Relaxed structures: amorphous Co64P25Fe11

A learned potential made each cell by melting and quenching, and DFT then relaxed it at 0 K.

A cell of the glass, with its volume free (Co63Fe11P25), relaxed in r2SCAN:
99
Lattice="10.3049 0 0 0 10.3049 0 0 0 10.3049" pbc="T T T"
P 10.031 6.243 0.077
P 3.888 7.365 0.399
Co 6.265 4.421 0.541
Fe 6.201 6.912 0.511
Fe 9.095 9.935 0.543
Co 2.838 9.398 0.586
Co 8.51 7.594 0.961
Co 6.57 9.393 0.974
Fe 10.083 2.311 1.09
Co 2.653 1.92 1.318
Co 8.895 4.468 1.316
Co 1.321 4.199 1.544
P 1.062 0.283 1.563
Co 7.629 1.52 1.579
Co 3.893 4.902 1.573
P 4.293 0.282 1.76
Co 5.14 2.427 1.776
Co 2.279 7.298 1.967
Co 0.227 8.616 2.126
Co 0.179 6.192 2.21
Fe 4.587 8.403 2.306
P 6.016 5.422 2.425
P 7.929 9.432 2.702
Co 9.553 0.484 2.825
Co 6.677 7.521 2.802
Fe 7.328 3.615 2.948
P 2.665 3.341 3.104
Co 2.437 9.608 3.11
Co 5.967 0.141 3.152
P 9.44 2.566 3.302
Co 1.354 1.574 3.43
P 9.11 5.176 3.504
Co 2.442 5.527 3.501
Co 3.798 1.435 3.591
Co 8.888 7.493 3.637
Co 4.666 3.973 3.836
Co 4.753 6.454 3.848
P 5.84 2.163 4.006
P 3.105 7.762 4.08
Co 0.631 3.877 4.243
Co 0.995 7.548 4.227
P 0.499 9.73 4.245
Co 7.865 1.504 4.451
Co 7.142 5.538 4.471
Co 7.231 9.081 4.793
Fe 4.665 9.157 4.92
Fe 2.477 0.397 5.359
Co 10.164 1.26 5.441
Co 9.656 6.087 5.424
Fe 8.749 3.662 5.507
Co 2.799 4.387 5.625
Co 5.925 0.737 5.722
P 5.021 5.104 5.735
Co 6.343 3.308 5.847
Co 3.959 2.173 5.916
P 1.568 6.148 5.898
Co 5.803 7.128 5.917
P 7.937 7.35 5.869
Co 9.733 8.799 5.897
P 1.608 2.569 5.969
P 8.221 0.099 6.162
Co 2.298 8.219 6.35
Co 0.491 4.437 6.765
Co 7.484 5.386 6.882
Co 3.568 6.167 7.198
Co 4.022 10.24 7.162
Co 8.118 1.974 7.271
P 4.486 8.125 7.265
Co 6.547 9.209 7.275
Co 1.176 0.122 7.354
Co 4.416 3.923 7.507
Fe 5.615 1.736 7.844
P 0.479 8.463 7.811
Co 0.523 2.417 7.908
P 8.883 4.055 7.877
Co 8.747 7.346 7.904
Fe 2.969 1.981 8.072
Co 0.998 6.415 8.132
Co 8.994 9.748 8.141
Co 2.314 4.385 8.308
Co 6.218 6.762 8.357
Co 6.416 4.026 8.477
Co 2.859 7.856 8.851
P 2.747 10.072 8.892
P 9.403 1.276 9.139
P 7.422 8.545 9.341
Co 5.14 8.904 9.311
Co 7.171 0.546 9.353
Co 0.091 4.364 9.449
Co 4.437 5.582 9.43
Co 8.063 5.547 9.515
Co 1.133 0.862 9.801
Co 8.228 2.969 9.769
Co 4.487 0.861 9.939
P 1.776 3.007 9.937
Co 4.105 3.324 9.902
Co 0.591 8.219 10.043
P 6.181 2.293 10.195
Fe 2.098 5.838 10.262

A cell of the glass, with its volume free (Co65Fe11P25), relaxed in r2SCAN:
101
Lattice="10.3766 0 0 0 10.3766 0 0 0 10.3766" pbc="T T T"
Fe 8.961 0.637 0.017
Co 7.533 2.945 0.029
P 3.82 6.302 0.235
P 9.184 8.68 0.2
Fe 0.378 5.408 0.296
P 3.697 2.535 0.54
Co 5.922 6.814 0.535
P 6.737 0.775 0.637
Fe 5.423 4.41 0.673
Co 2.681 4.51 0.737
P 8.44 4.924 0.733
Co 9.946 2.963 0.77
Co 0.464 9.854 0.857
Co 4.022 8.281 1.322
Co 1.991 6.895 1.392
Co 3.755 0.501 1.669
Co 5.61 2.264 1.673
Co 10.086 7.372 1.69
P 6.109 8.687 1.731
Co 1.451 1.548 2.017
Co 8.11 1.719 2.11
P 1.088 3.708 2.135
Co 7.845 6.724 2.089
Co 8.453 9.427 2.19
Co 7.26 4.156 2.342
Co 4.129 5.801 2.361
Fe 1.936 9.117 2.398
P 9.958 0.627 2.555
Co 3.455 3.249 2.606
Co 9.717 5.2 2.788
Co 6.287 0.201 2.898
P 6.109 5.907 3.041
Co 1.925 5.202 3.329
Co 9.908 2.768 3.438
P 3.004 7.309 3.517
P 6.653 2.434 3.602
P 2.658 0.563 3.651
Co 6.729 8.287 3.723
Fe 4.402 9.307 3.66
Co 0.781 7.329 3.76
Co 4.608 1.644 3.964
Co 8.966 7.703 3.989
Co 5.399 4.21 4.314
Co 10.202 9.698 4.316
Fe 8.257 0.783 4.416
Co 2.064 2.54 4.446
Co 8.148 3.948 4.562
Co 4.779 6.735 4.672
Co 2.16 8.992 4.832
P 3.212 4.51 4.927
P 0.299 1.456 5.046
Fe 7.302 6.155 4.988
Co 0.34 4.431 5.175
Fe 5.846 10.287 5.353
P 9.66 6.297 5.513
Co 2.281 6.481 5.515
Co 6.467 2.318 5.726
Co 3.423 0.554 5.791
P 6.204 8.031 5.785
Co 8.14 9.107 5.799
Co 4.12 2.829 5.998
Co 9.135 2.496 6.148
Co 0.073 8.188 6.295
Fe 4.023 8.525 6.33
P 6.412 4.468 6.411
Co 9.782 0.221 6.674
P 1.538 9.929 6.681
P 7.575 0.751 6.788
Co 8.62 4.815 6.784
Co 1.352 1.866 7.081
Co 2.313 4.43 7.06
Co 5.629 6.424 7.122
Co 8.123 7.153 7.233
P 3.43 6.356 7.341
P 0.174 3.832 7.368
Co 5.042 1.096 7.552
Co 6.161 9.125 7.734
Co 7.397 2.917 7.928
Co 2.108 8.147 7.865
Fe 10.363 6.328 7.991
P 3.473 2.876 8.061
P 3.779 9.727 8.294
Co 8.862 9.146 8.369
Co 9.591 1.946 8.598
Co 0.707 10.16 8.738
Co 4.292 4.845 8.827
Co 7.149 0.715 8.867
Fe 6.819 4.96 8.882
P 6.593 7.31 8.895
Co 4.349 7.638 8.992
Co 9.247 4.307 9.12
Co 1.335 3.42 9.212
Co 2.107 5.969 9.162
Co 2.914 1.247 9.332
Co 5.377 2.554 9.437
Co 0.619 7.82 9.734
Co 8.517 6.734 9.869
Co 4.993 10.212 10.035
P 0.921 1.418 10.2
Co 7.114 8.99 10.204
Co 2.576 9.21 10.184

A cell of the glass, with its volume free (Co63Fe11P25), relaxed in r2SCAN:
99
Lattice="10.2904 0 0 0 10.2904 0 0 0 10.2904" pbc="T T T"
P 6.366 0.648 0.032
Co 0.051 0.049 0.116
Fe 1.937 8.485 0.188
P 1.715 5.281 0.516
Co 4.389 2.207 0.918
Co 4.358 9.87 0.887
Co 1.968 3.156 1.018
P 0.087 2.104 1.105
Fe 0.075 6.759 1.107
P 6.852 7.362 1.075
Co 2.169 0.676 1.204
Co 3.86 4.946 1.205
Co 4.54 7.437 1.231
Co 6.241 4.345 1.466
Co 8.839 8.507 1.539
Co 6.689 9.564 1.743
Co 6.684 1.987 1.766
Co 8.633 3.452 1.835
Co 8.323 5.936 2.022
Co 2.288 6.828 2.103
Co 8.914 0.861 2.254
P 2.859 9.091 2.262
Co 0.418 4.852 2.409
Fe 0.576 9.493 2.519
P 3.067 2.26 2.71
Co 4.8 0.898 3.125
Co 4.957 3.441 3.202
Co 4.809 8.869 3.204
Fe 0.751 2.474 3.299
Co 4.544 6.139 3.318
Co 6.619 7.369 3.271
Fe 2.625 4.414 3.385
P 6.989 0.54 3.503
Fe 10.185 7.386 3.479
Co 6.749 4.988 3.708
P 9.033 4.442 3.835
Co 8.501 9.209 3.8
Co 2.192 0.627 4.022
Co 7.567 2.717 3.976
P 9.887 0.736 4.238
P 1.669 6.284 4.193
Co 2.473 8.336 4.22
Co 8.33 6.538 4.612
Co 0.646 4.509 4.969
P 4.372 4.658 5.023
Fe 4.058 2.201 5.126
P 4.534 7.864 5.059
Fe 6.592 8.947 5.227
Co 0.442 9.326 5.161
Co 4.052 10.015 5.345
Co 6.233 1.1 5.432
Co 9.636 2.518 5.485
P 1.529 2.537 5.653
Co 6.098 3.659 5.678
Co 5.936 6.248 5.735
Co 3.197 6.361 5.714
P 8.979 8.269 5.786
Co 8.423 4.56 6.012
Co 8.643 0.215 6.113
Co 0.477 6.742 6.208
P 7.691 2.386 6.389
P 2.151 9.671 6.446
Co 2.894 3.958 6.493
Co 0.588 0.938 6.925
P 5.201 0.2 7.08
Co 2.983 1.44 7.128
Co 8.229 6.723 7.068
Co 4.898 8.318 7.184
Co 0.514 4.163 7.409
P 2.141 5.765 7.566
Fe 7.434 8.982 7.577
Co 4.836 2.925 7.673
Fe 4.494 5.48 7.711
Co 2.29 7.956 7.745
Fe 10.241 8.963 7.739
Co 6.777 4.681 7.89
Co 7.049 1.063 8.038
P 6.312 6.949 8.026
Co 8.795 3.051 8.154
P 9.276 0.763 8.385
P 9.094 5.239 8.364
Co 2.038 10.27 8.85
Co 4.615 0.705 9.04
Co 0.583 6.405 8.993
Co 2.611 4.067 9.059
P 3.771 8.745 9.141
Co 0.709 2.17 9.157
P 2.889 1.916 9.538
P 4.773 4.229 9.596
Co 3.181 6.492 9.643
Co 6.306 2.778 9.657
Co 8.205 6.978 9.668
Co 5.924 8.625 9.655
P 9.975 8.274 9.832
Co 8.133 9.671 9.754
Co 5.787 6.077 9.932
Co 7.844 4.531 10.143
Co 8.488 1.881 10.225
Co 10.163 4.166 10.174

A cell of the glass, with its volume free (Co65Fe11P25), relaxed in r2SCAN:
101
Lattice="10.377 0 0 0 10.377 0 0 0 10.377" pbc="T T T"
Co 8.879 9.859 0.028
Co 8.027 1.892 0.077
Co 4.254 0.771 0.318
Co 4.695 8.595 0.336
P 2.6 9.628 0.285
Co 1.429 3.385 0.43
Co 6.577 10.354 0.515
P 9.515 3.264 0.749
Co 5.313 4.484 0.835
Co 8.565 6.337 0.772
P 7.341 8.261 0.764
Co 0.655 9.153 0.928
Fe 0.099 1.097 0.996
Co 0.744 6.679 0.993
Co 3.701 2.833 1.372
P 4.393 6.518 1.353
Co 2.673 5.109 1.683
Co 6.107 2.169 1.76
Co 7.685 4.048 1.796
Co 2.698 7.785 1.843
Fe 10.275 4.869 2.034
Co 8.313 0.584 2.176
P 5.146 0.251 2.302
Co 8.958 8.371 2.254
Fe 2.801 0.078 2.355
Fe 6.36 6.376 2.358
Fe 1.77 2.356 2.578
Co 6.48 8.969 2.656
P 0.69 8.19 2.825
Co 9.668 2.555 2.936
P 8.541 6.054 2.92
Co 5.151 4.257 3.14
Co 0.513 0.178 3.168
P 7.481 2.65 3.526
Co 1.409 6.256 3.532
Co 4.428 1.994 3.633
Co 3.872 6.339 3.637
P 0.818 4.08 3.843
P 8.138 9.439 3.959
Co 6.621 0.714 4.058
Co 2.963 3.87 4.056
Co 7.208 4.745 4.136
P 5.41 7.754 4.083
Co 2.366 8.773 4.123
Co 4.528 9.827 4.364
Co 7.615 7.383 4.51
Co 9.055 0.9 4.578
Fe 2.545 1.063 4.605
Co 9.581 5.25 4.594
Co 10.015 8.541 4.684
Co 0.671 2.308 5.105
Co 6.125 2.751 5.39
Co 8.63 3.089 5.549
Co 5.648 6.015 5.534
P 0.701 10.367 5.457
P 3.479 5.399 5.602
P 4.57 1.245 5.834
Co 1.965 7.078 5.768
P 10.19 6.741 5.947
Co 4.174 7.846 5.947
Co 1.289 4.703 6.015
Co 7.826 9.53 6.142
P 7.454 1.274 6.276
P 7.143 4.582 6.273
Co 2.882 9.88 6.335
Co 3.434 3.239 6.392
P 6.495 7.827 6.591
Co 5.404 9.807 6.946
Co 9.71 0.944 6.984
P 10.291 3.143 7.04
Co 0.513 8.873 7.004
Co 9.176 5.028 7.14
Co 8.74 7.55 7.322
Fe 1.831 1.445 7.356
P 2.492 8.073 7.625
Co 5.627 3.681 7.693
Co 3.173 5.754 7.839
Co 6.743 6.044 7.84
Co 4.206 1.569 8.032
Fe 7.987 2.941 8.036
Co 0.788 6.414 7.974
P 9.137 9.515 8.202
Co 1.584 3.754 8.263
Co 7.501 0.634 8.417
Fe 4.761 7.602 8.442
Co 3.395 9.728 8.715
Co 6.951 8.621 8.847
P 5.075 5.243 9.031
P 8.551 6.175 8.965
P 5.464 10.374 9.03
Co 0.704 10.241 9.113
Fe 10.211 2.16 9.154
Co 3.642 3.583 9.399
Co 10.043 7.81 9.569
Co 2.27 1.588 9.693
Fe 5.832 2.462 9.742
Co 2.348 7.569 9.717
Co 7.394 4.417 9.799
Co 10.109 4.903 9.768
P 1.923 5.374 9.828
Co 6.171 6.652 10.254
